Relaxed surfaces of Mg4Rh7P6 (Im-3m)

Miller indices refer to the conventional cell with roughly a = 7.8 Å. A slab's termination, or an adsorbate's site, needn't be the most stable one. Unless it was free, the lattice is the bulk crystal's, which may come from another functional.

A (111) slab with H added as an adsorbate (HMg16P24Rh28), relaxed in RPBE with the first 35 atoms held:
69
Lattice="11.2426 0 0 5.6213 9.7364 0 0 0 22.6916" pbc="T T F"
Rh 0 0 6.462
P 5.621 1.053 6.79
P 3.723 4.342 6.79
P 7.52 4.342 6.79
Mg 11.243 6.491 6.796
Mg 2.944 1.7 7.099
Mg 8.298 1.7 7.099
Rh 9.808 4.026 7.133
Rh 12.678 4.026 7.133
Mg 5.621 6.337 7.099
Rh 8.39 6.481 7.133
Rh 14.095 6.481 7.133
Rh 9.825 8.966 7.133
Rh 12.66 8.966 7.133
P 11.243 2.121 7.341
P 7.458 8.676 7.341
P 15.027 8.676 7.341
Rh 5.621 3.245 8.215
P 11.243 4.416 9.043
P 9.446 7.528 9.043
P 13.039 7.528 9.043
Mg 0 0 9.362
Rh 2.811 0 9.362
Mg 5.621 0 9.362
Rh 8.432 0 9.362
Rh 1.405 2.434 9.362
Rh 9.837 2.434 9.362
Mg 2.811 4.868 9.362
Mg 8.432 4.868 9.362
Rh 4.216 7.302 9.362
Rh 7.027 7.302 9.362
P 3.825 2.208 9.682
P 7.418 2.208 9.682
P 5.621 5.32 9.682
Rh 11.243 6.491 10.51
P 1.791 1.034 11.272
P 9.452 1.034 11.271
P 5.621 7.662 11.271
Rh 4.23 0.827 11.637
Rh 7.012 0.827 11.637
Rh 4.212 5.666 11.636
Rh 7.031 5.665 11.636
Mg 8.389 8.136 11.638
Mg 14.097 8.136 11.639
Mg 11.243 3.187 11.661
Rh 2.801 3.259 11.655
Rh 8.442 3.259 11.655
Mg 5.621 3.255 11.978
P 9.425 5.438 12.01
P 13.06 5.438 12.01
P 11.243 8.582 12.005
Rh 5.622 9.734 12.665
P 5.621 1.108 13.728
P 3.74 4.334 13.722
P 7.503 4.333 13.722
Mg 2.689 1.545 13.885
Mg 8.555 1.545 13.884
Rh 9.861 4.022 13.918
Rh 12.625 4.022 13.917
Rh 8.41 6.52 13.867
Rh 14.075 6.521 13.867
Mg 5.621 6.658 13.868
Rh 9.798 8.942 13.853
Rh 12.688 8.942 13.854
P 11.243 2.093 14.177
Mg 11.242 6.589 14.163
P 7.506 8.652 14.194
P 14.979 8.652 14.195
H 11.242 4.689 14.844

A (111) slab with H added as an adsorbate (HMg16P24Rh28), relaxed in RPBE with the first 47 atoms held:
69
Lattice="11.2426 0 0 5.6213 9.7364 0 0 0 22.6916" pbc="T T F"
P 11.243 2.179 5.975
Mg 11.243 6.491 5.954
P 7.508 8.647 5.975
P 14.977 8.647 5.975
Mg 2.697 1.557 6.271
Mg 8.546 1.557 6.271
Rh 9.855 4.034 6.335
Rh 12.631 4.034 6.335
Rh 8.421 6.517 6.335
Rh 14.064 6.517 6.335
Mg 5.621 6.623 6.271
Rh 9.809 8.921 6.335
Rh 12.676 8.921 6.335
P 5.621 1.102 6.49
P 3.765 4.317 6.49
P 7.478 4.317 6.49
Rh 0 0 7.456
P 9.446 5.454 8.215
P 13.039 5.454 8.215
P 11.243 8.565 8.215
Rh 4.216 0.811 8.534
Rh 7.027 0.811 8.534
Rh 2.811 3.245 8.534
Mg 5.621 3.245 8.534
Rh 8.432 3.245 8.534
Mg 11.243 3.245 8.534
Rh 4.216 5.68 8.534
Rh 7.027 5.68 8.534
Mg 8.432 8.114 8.534
Mg 14.053 8.114 8.534
P 1.797 1.037 8.854
P 9.446 1.037 8.854
P 5.621 7.662 8.854
Rh 11.243 6.491 9.682
P 3.825 2.208 10.51
P 7.418 2.208 10.51
P 5.621 5.32 10.51
Mg 0 0 10.829
Rh 2.811 0 10.829
Mg 5.621 0 10.829
Rh 8.432 0 10.829
Rh 1.405 2.434 10.829
Rh 9.837 2.434 10.829
Mg 2.811 4.868 10.829
Mg 8.432 4.868 10.829
Rh 4.216 7.302 10.829
Rh 7.027 7.302 10.829
P 11.244 4.394 11.193
P 9.427 7.54 11.193
P 13.05 7.534 11.198
Rh 5.621 3.245 11.894
P 11.233 2.129 12.861
P 7.46 8.664 12.861
P 15.039 8.683 12.856
Mg 2.941 1.698 13.09
Mg 8.309 1.689 13.108
Rh 9.793 4.035 13.104
Rh 12.672 4.021 13.08
Mg 5.617 6.351 13.108
Rh 8.391 6.463 13.104
Rh 14.113 6.485 13.078
Rh 9.818 8.964 13.08
Rh 12.672 8.979 13.078
P 5.616 1.058 13.384
P 3.725 4.335 13.384
P 7.424 4.286 13.351
Mg 11.332 6.543 13.379
Rh 0.002 0.001 13.726
H 9.666 5.581 14.019

A (111) slab with H added as an adsorbate (HMg16P24Rh28), relaxed in RPBE with the first 47 atoms held:
69
Lattice="11.2426 0 0 5.6213 9.7364 0 0 0 22.6916" pbc="T T F"
P 11.243 2.179 5.975
Mg 11.243 6.491 5.954
P 7.508 8.647 5.975
P 14.977 8.647 5.975
Mg 2.697 1.557 6.271
Mg 8.546 1.557 6.271
Rh 9.855 4.034 6.335
Rh 12.631 4.034 6.335
Rh 8.421 6.517 6.335
Rh 14.064 6.517 6.335
Mg 5.621 6.623 6.271
Rh 9.809 8.921 6.335
Rh 12.676 8.921 6.335
P 5.621 1.102 6.49
P 3.765 4.317 6.49
P 7.478 4.317 6.49
Rh 0 0 7.456
P 9.446 5.454 8.215
P 13.039 5.454 8.215
P 11.243 8.565 8.215
Rh 4.216 0.811 8.534
Rh 7.027 0.811 8.534
Rh 2.811 3.245 8.534
Mg 5.621 3.245 8.534
Rh 8.432 3.245 8.534
Mg 11.243 3.245 8.534
Rh 4.216 5.68 8.534
Rh 7.027 5.68 8.534
Mg 8.432 8.114 8.534
Mg 14.053 8.114 8.534
P 1.797 1.037 8.854
P 9.446 1.037 8.854
P 5.621 7.662 8.854
Rh 11.243 6.491 9.682
P 3.825 2.208 10.51
P 7.418 2.208 10.51
P 5.621 5.32 10.51
Mg 0 0 10.829
Rh 2.811 0 10.829
Mg 5.621 0 10.829
Rh 8.432 0 10.829
Rh 1.405 2.434 10.829
Rh 9.837 2.434 10.829
Mg 2.811 4.868 10.829
Mg 8.432 4.868 10.829
Rh 4.216 7.302 10.829
Rh 7.027 7.302 10.829
P 11.231 4.413 11.201
P 9.409 7.549 11.186
P 13.036 7.54 11.201
Rh 5.617 3.248 11.913
P 7.398 8.71 12.825
P 11.24 2.132 12.864
P 15.016 8.673 12.864
Mg 2.919 1.709 13.099
Mg 8.305 1.696 13.087
Rh 9.782 4.011 13.09
Rh 12.669 4.03 13.072
Mg 5.6 6.354 13.099
Rh 14.087 6.486 13.072
Rh 12.66 8.995 13.09
Rh 8.373 6.529 13.158
Rh 9.775 8.957 13.158
P 5.595 1.06 13.35
P 3.726 4.34 13.383
P 7.501 4.361 13.35
Mg 11.274 6.473 13.411
Rh 11.212 0.018 13.746
H 9.538 7.475 14.161

A (111) slab with H added as an adsorbate (HMg16P24Rh28), relaxed in RPBE with the first 47 atoms held:
69
Lattice="11.2426 0 0 5.6213 9.7364 0 0 0 22.6916" pbc="T T F"
P 11.243 2.179 5.975
Mg 11.243 6.491 5.954
P 7.508 8.647 5.975
P 14.977 8.647 5.975
Mg 2.697 1.557 6.271
Mg 8.546 1.557 6.271
Rh 9.855 4.034 6.335
Rh 12.631 4.034 6.335
Rh 8.421 6.517 6.335
Rh 14.064 6.517 6.335
Mg 5.621 6.623 6.271
Rh 9.809 8.921 6.335
Rh 12.676 8.921 6.335
P 5.621 1.102 6.49
P 3.765 4.317 6.49
P 7.478 4.317 6.49
Rh 0 0 7.456
P 9.446 5.454 8.215
P 13.039 5.454 8.215
P 11.243 8.565 8.215
Rh 4.216 0.811 8.534
Rh 7.027 0.811 8.534
Rh 2.811 3.245 8.534
Mg 5.621 3.245 8.534
Rh 8.432 3.245 8.534
Mg 11.243 3.245 8.534
Rh 4.216 5.68 8.534
Rh 7.027 5.68 8.534
Mg 8.432 8.114 8.534
Mg 14.053 8.114 8.534
P 1.797 1.037 8.854
P 9.446 1.037 8.854
P 5.621 7.662 8.854
Rh 11.243 6.491 9.682
P 3.825 2.208 10.51
P 7.418 2.208 10.51
P 5.621 5.32 10.51
Mg 0 0 10.829
Rh 2.811 0 10.829
Mg 5.621 0 10.829
Rh 8.432 0 10.829
Rh 1.405 2.434 10.829
Rh 9.837 2.434 10.829
Mg 2.811 4.868 10.829
Mg 8.432 4.868 10.829
Rh 4.216 7.302 10.829
Rh 7.027 7.302 10.829
P 11.243 4.394 11.232
P 9.458 7.526 11.184
P 13.027 7.526 11.184
Rh 5.621 3.25 11.917
P 7.51 8.671 12.83
P 14.975 8.671 12.83
P 11.243 2.041 12.872
Rh 8.438 6.46 13.035
Rh 14.048 6.46 13.035
Mg 2.957 1.708 13.096
Mg 8.285 1.708 13.096
Rh 9.795 3.991 13.09
Rh 12.69 3.991 13.09
Rh 9.845 8.977 13.069
Rh 12.641 8.977 13.069
Mg 5.621 6.549 13.245
P 5.621 1.086 13.393
P 3.749 4.36 13.373
P 7.494 4.36 13.373
Mg 11.243 6.466 13.45
Rh 5.621 9.49 13.821
H 5.621 8.107 14.73

A (111) slab with O added as an adsorbate (Mg16OP24Rh28), relaxed in RPBE with the first 35 atoms held:
69
Lattice="11.2426 0 0 5.6213 9.7364 0 0 0 22.6916" pbc="T T F"
Rh 0 0 6.462
P 5.621 1.053 6.79
P 3.723 4.342 6.79
P 7.52 4.342 6.79
Mg 11.243 6.491 6.796
Mg 2.944 1.7 7.099
Mg 8.298 1.7 7.099
Rh 9.808 4.026 7.133
Rh 12.678 4.026 7.133
Mg 5.621 6.337 7.099
Rh 8.39 6.481 7.133
Rh 14.095 6.481 7.133
Rh 9.825 8.966 7.133
Rh 12.66 8.966 7.133
P 11.243 2.121 7.341
P 7.458 8.676 7.341
P 15.027 8.676 7.341
Rh 5.621 3.245 8.215
P 11.243 4.416 9.043
P 9.446 7.528 9.043
P 13.039 7.528 9.043
Mg 0 0 9.362
Rh 2.811 0 9.362
Mg 5.621 0 9.362
Rh 8.432 0 9.362
Rh 1.405 2.434 9.362
Rh 9.837 2.434 9.362
Mg 2.811 4.868 9.362
Mg 8.432 4.868 9.362
Rh 4.216 7.302 9.362
Rh 7.027 7.302 9.362
P 3.825 2.208 9.682
P 7.418 2.208 9.682
P 5.621 5.32 9.682
Rh 11.243 6.491 10.51
P 1.797 1.038 11.281
P 9.455 1.037 11.284
P 5.626 7.67 11.284
Rh 4.232 0.811 11.632
Rh 7.014 0.825 11.645
Mg 11.255 3.169 11.634
Rh 2.818 3.259 11.632
Rh 4.222 5.662 11.645
Mg 14.116 8.15 11.646
Mg 8.372 8.162 11.634
Rh 8.421 3.255 11.668
Rh 7.029 5.665 11.668
Mg 5.617 3.243 11.929
P 9.488 5.478 11.967
P 13.052 5.46 12.011
P 11.254 8.573 12.011
Rh 0.01 0.006 12.691
P 5.623 1.078 13.704
P 3.745 4.331 13.704
P 7.638 4.41 13.682
Rh 9.911 4.051 13.833
Rh 8.464 6.558 13.833
Mg 2.726 1.574 13.89
Mg 8.573 1.551 13.909
Rh 12.645 4.034 13.859
Rh 14.08 6.529 13.863
Mg 5.63 6.649 13.909
Rh 9.817 8.934 13.859
Rh 12.694 8.929 13.863
P 11.272 2.164 14.197
P 7.51 8.679 14.197
P 14.998 8.659 14.207
Mg 11.279 6.512 14.273
O 6.663 3.847 14.728

A (111) slab with O added as an adsorbate (Mg16OP24Rh28), relaxed in RPBE with the first 47 atoms held:
69
Lattice="11.2426 0 0 5.6213 9.7364 0 0 0 22.6916" pbc="T T F"
P 11.243 2.179 5.975
Mg 11.243 6.491 5.954
P 7.508 8.647 5.975
P 14.977 8.647 5.975
Mg 2.697 1.557 6.271
Mg 8.546 1.557 6.271
Rh 9.855 4.034 6.335
Rh 12.631 4.034 6.335
Rh 8.421 6.517 6.335
Rh 14.064 6.517 6.335
Mg 5.621 6.623 6.271
Rh 9.809 8.921 6.335
Rh 12.676 8.921 6.335
P 5.621 1.102 6.49
P 3.765 4.317 6.49
P 7.478 4.317 6.49
Rh 0 0 7.456
P 9.446 5.454 8.215
P 13.039 5.454 8.215
P 11.243 8.565 8.215
Rh 4.216 0.811 8.534
Rh 7.027 0.811 8.534
Rh 2.811 3.245 8.534
Mg 5.621 3.245 8.534
Rh 8.432 3.245 8.534
Mg 11.243 3.245 8.534
Rh 4.216 5.68 8.534
Rh 7.027 5.68 8.534
Mg 8.432 8.114 8.534
Mg 14.053 8.114 8.534
P 1.797 1.037 8.854
P 9.446 1.037 8.854
P 5.621 7.662 8.854
Rh 11.243 6.491 9.682
P 3.825 2.208 10.51
P 7.418 2.208 10.51
P 5.621 5.32 10.51
Mg 0 0 10.829
Rh 2.811 0 10.829
Mg 5.621 0 10.829
Rh 8.432 0 10.829
Rh 1.405 2.434 10.829
Rh 9.837 2.434 10.829
Mg 2.811 4.868 10.829
Mg 8.432 4.868 10.829
Rh 4.216 7.302 10.829
Rh 7.027 7.302 10.829
P 11.238 4.45 11.197
P 9.445 7.528 11.2
P 13.059 7.519 11.216
Rh 5.596 3.247 11.928
P 11.27 2.16 12.83
P 7.471 8.686 12.85
P 15.065 8.663 12.863
Rh 12.648 4.157 12.983
Mg 8.318 1.692 13.101
Rh 9.776 4.011 13.082
Mg 5.638 6.425 13.13
Rh 8.383 6.481 13.077
Rh 14.13 6.465 13.125
Rh 9.851 8.96 13.066
Rh 12.684 8.961 13.073
Mg 2.806 1.599 13.302
P 3.794 4.266 13.348
P 5.646 1.042 13.366
P 7.488 4.346 13.401
Mg 11.225 6.501 13.486
Rh 0.038 0.047 13.711
O 3.273 3.214 14.461

A (111) slab with O added as an adsorbate (Mg16OP24Rh28), relaxed in RPBE with the first 35 atoms held:
69
Lattice="11.2426 0 0 5.6213 9.7364 0 0 0 22.6916" pbc="T T F"
Rh 0 0 6.462
P 5.621 1.053 6.79
P 3.723 4.342 6.79
P 7.52 4.342 6.79
Mg 11.243 6.491 6.796
Mg 2.944 1.7 7.099
Mg 8.298 1.7 7.099
Rh 9.808 4.026 7.133
Rh 12.678 4.026 7.133
Mg 5.621 6.337 7.099
Rh 8.39 6.481 7.133
Rh 14.095 6.481 7.133
Rh 9.825 8.966 7.133
Rh 12.66 8.966 7.133
P 11.243 2.121 7.341
P 7.458 8.676 7.341
P 15.027 8.676 7.341
Rh 5.621 3.245 8.215
P 11.243 4.416 9.043
P 9.446 7.528 9.043
P 13.039 7.528 9.043
Mg 0 0 9.362
Rh 2.811 0 9.362
Mg 5.621 0 9.362
Rh 8.432 0 9.362
Rh 1.405 2.434 9.362
Rh 9.837 2.434 9.362
Mg 2.811 4.868 9.362
Mg 8.432 4.868 9.362
Rh 4.216 7.302 9.362
Rh 7.027 7.302 9.362
P 3.825 2.208 9.682
P 7.418 2.208 9.682
P 5.621 5.32 9.682
Rh 11.243 6.491 10.51
P 1.803 1.053 11.309
P 9.453 1.056 11.297
P 5.623 7.667 11.274
Rh 7.01 0.807 11.641
Rh 2.832 3.247 11.634
Mg 11.235 3.248 11.585
Rh 8.413 3.253 11.639
Rh 4.207 5.665 11.642
Rh 7.028 5.658 11.64
Mg 8.387 8.133 11.633
Rh 4.227 0.803 11.654
Mg 14.121 8.154 11.656
Mg 5.613 3.238 11.952
P 9.441 5.434 12.026
P 13.016 5.471 12.003
P 11.247 8.557 12.013
Rh 11.257 0.032 12.71
P 5.603 1.069 13.733
P 3.692 4.326 13.695
P 7.468 4.299 13.72
Rh 12.542 4.099 13.77
Mg 8.44 1.586 13.932
Rh 9.843 3.987 13.899
Rh 8.404 6.493 13.864
Rh 14.091 6.54 13.87
Mg 5.616 6.646 13.88
Rh 9.799 8.887 13.859
Rh 12.681 8.923 13.869
Mg 2.84 1.598 14.042
P 11.226 2.076 14.128
P 7.509 8.624 14.183
P 14.979 8.679 14.226
Mg 11.238 6.499 14.29
O 1.213 2.071 15.187
